Relaxed structures from a DFT study of Pt (Fm-3m); in shear on (111) along [1-10]

They can include metastable forms, forms that only their symmetry keeps from distorting, and reference structures, such as a clean host or a free molecule. Many lattices were held, and may come from another functional.

The crystal (Pt), relaxed in r2SCAN with its shear strain held at 1.4% and its other strains free:
{"group": "P-1", "cell": {"a": 2.773, "b": 2.783, "c": 2.785, "alpha": 119.96, "beta": 119.41, "gamma": 90.39}, "sites": [["Pt", "1a", 0, 0, 0]]}

The crystal (Pt), relaxed in r2SCAN with its shear strain held at 3.5% and its other strains free:
{"group": "P-1", "cell": {"a": 2.761, "b": 2.778, "c": 2.779, "alpha": 60.06, "beta": 60.3, "gamma": 88.84}, "sites": [["Pt", "1a", 0, 0, 0]]}

The crystal (Pt), relaxed in r2SCAN with its shear strain held at 7% and its other strains free:
{"group": "P-1", "cell": {"a": 2.757, "b": 2.762, "c": 2.768, "alpha": 60.14, "beta": 87.15, "gamma": 60.32}, "sites": [["Pt", "1a", 0, 0, 0]]}

The crystal (Pt), relaxed in r2SCAN with its shear strain held at 2.45% and its other strains free:
{"group": "P-1", "cell": {"a": 2.766, "b": 2.781, "c": 2.783, "alpha": 119.97, "beta": 118.91, "gamma": 90.75}, "sites": [["Pt", "1a", 0, 0, 0]]}

The crystal (Pt), relaxed in r2SCAN with its shear strain held at 2.98% and its other strains free:
{"group": "P-1", "cell": {"a": 2.763, "b": 2.779, "c": 2.782, "alpha": 60.04, "beta": 60.27, "gamma": 89.05}, "sites": [["Pt", "1a", 0, 0, 0]]}

The crystal (Pt), relaxed in r2SCAN with its shear strain held at 5.25% and its other strains free:
{"group": "P-1", "cell": {"a": 2.758, "b": 2.769, "c": 2.773, "alpha": 60.12, "beta": 88.05, "gamma": 60.35}, "sites": [["Pt", "1a", 0, 0, 0]]}

The crystal (Pt), relaxed in r2SCAN with its shear strain held at 4.37% and its other strains free:
{"group": "P-1", "cell": {"a": 2.759, "b": 2.774, "c": 2.775, "alpha": 60.09, "beta": 88.46, "gamma": 60.33}, "sites": [["Pt", "1a", 0, 0, 0]]}

The crystal (Pt), relaxed in PBEsol with its shear strain held at 1.4% and its other strains free:
{"group": "P-1", "cell": {"a": 2.757, "b": 2.767, "c": 2.77, "alpha": 119.92, "beta": 119.43, "gamma": 90.4}, "sites": [["Pt", "1a", 0, 0, 0]]}

The crystal (Pt), relaxed in PBEsol with its shear strain held at 3.5% and its other strains free:
{"group": "P-1", "cell": {"a": 2.743, "b": 2.761, "c": 2.767, "alpha": 119.86, "beta": 118.45, "gamma": 91.14}, "sites": [["Pt", "1a", 0, 0, 0]]}

The crystal (Pt), relaxed in PBEsol with its shear strain held at 7% and its other strains free:
{"group": "P-1", "cell": {"a": 2.735, "b": 2.752, "c": 2.755, "alpha": 60.09, "beta": 60.37, "gamma": 87.27}, "sites": [["Pt", "1a", 0, 0, 0]]}

The crystal (Pt), relaxed in PBEsol with its shear strain held at 10.5% and its other strains free:
{"group": "P-1", "cell": {"a": 2.735, "b": 2.741, "c": 2.744, "alpha": 60.1, "beta": 85.39, "gamma": 60.26}, "sites": [["Pt", "1a", 0, 0, 0]]}

The crystal (Pt), relaxed in PBEsol with its shear strain held at 4.37% and its other strains free:
{"group": "P-1", "cell": {"a": 2.739, "b": 2.759, "c": 2.765, "alpha": 119.88, "beta": 118.0, "gamma": 91.49}, "sites": [["Pt", "1a", 0, 0, 0]]}

The crystal (Pt), relaxed in PBEsol with its shear strain held at 6.12% and its other strains free:
{"group": "P-1", "cell": {"a": 2.736, "b": 2.754, "c": 2.759, "alpha": 60.08, "beta": 60.37, "gamma": 87.71}, "sites": [["Pt", "1a", 0, 0, 0]]}

The crystal (Pt), relaxed in PBEsol with its shear strain held at 5.25% and its other strains free:
{"group": "P-1", "cell": {"a": 2.737, "b": 2.756, "c": 2.762, "alpha": 119.91, "beta": 117.52, "gamma": 91.87}, "sites": [["Pt", "1a", 0, 0, 0]]}

The crystal (Pt), relaxed in PBEsol with its shear strain held at 5.61% and its other strains free:
{"group": "P-1", "cell": {"a": 2.736, "b": 2.755, "c": 2.761, "alpha": 119.92, "beta": 117.32, "gamma": 92.04}, "sites": [["Pt", "1a", 0, 0, 0]]}

The crystal (Pt), relaxed in RPBE with its shear strain held at 1.4% and its other strains free:
{"group": "P-1", "cell": {"a": 2.81, "b": 2.82, "c": 2.823, "alpha": 119.94, "beta": 119.42, "gamma": 90.39}, "sites": [["Pt", "1a", 0, 0, 0]]}

The crystal (Pt), relaxed in RPBE with its shear strain held at 3.5% and its other strains free:
{"group": "P-1", "cell": {"a": 2.796, "b": 2.815, "c": 2.819, "alpha": 119.91, "beta": 118.42, "gamma": 91.15}, "sites": [["Pt", "1a", 0, 0, 0]]}

The crystal (Pt), relaxed in RPBE with its shear strain held at 7% and its other strains free:
{"group": "P-1", "cell": {"a": 2.79, "b": 2.804, "c": 2.805, "alpha": 60.11, "beta": 87.23, "gamma": 60.35}, "sites": [["Pt", "1a", 0, 0, 0]]}

The crystal (Pt), relaxed in RPBE with its shear strain held at 10.5% and its other strains free:
{"group": "P-1", "cell": {"a": 2.79, "b": 2.791, "c": 2.797, "alpha": 60.11, "beta": 85.33, "gamma": 60.22}, "sites": [["Pt", "1a", 0, 0, 0]]}

The crystal (Pt), relaxed in RPBE with its shear strain held at 4.37% and its other strains free:
{"group": "P-1", "cell": {"a": 2.793, "b": 2.812, "c": 2.817, "alpha": 119.94, "beta": 117.96, "gamma": 91.5}, "sites": [["Pt", "1a", 0, 0, 0]]}

The crystal (Pt), relaxed in RPBE with its shear strain held at 6.12% and its other strains free:
{"group": "P-1", "cell": {"a": 2.79, "b": 2.807, "c": 2.808, "alpha": 60.1, "beta": 60.36, "gamma": 87.67}, "sites": [["Pt", "1a", 0, 0, 0]]}

The crystal (Pt), relaxed in RPBE with its shear strain held at 5.68% and its other strains free:
{"group": "P-1", "cell": {"a": 2.791, "b": 2.808, "c": 2.81, "alpha": 60.09, "beta": 60.36, "gamma": 87.89}, "sites": [["Pt", "1a", 0, 0, 0]]}

The crystal (Pt), relaxed in RPBE with its shear strain held at 5.25% and its other strains free:
{"group": "P-1", "cell": {"a": 2.791, "b": 2.81, "c": 2.812, "alpha": 60.08, "beta": 60.36, "gamma": 88.1}, "sites": [["Pt", "1a", 0, 0, 0]]}
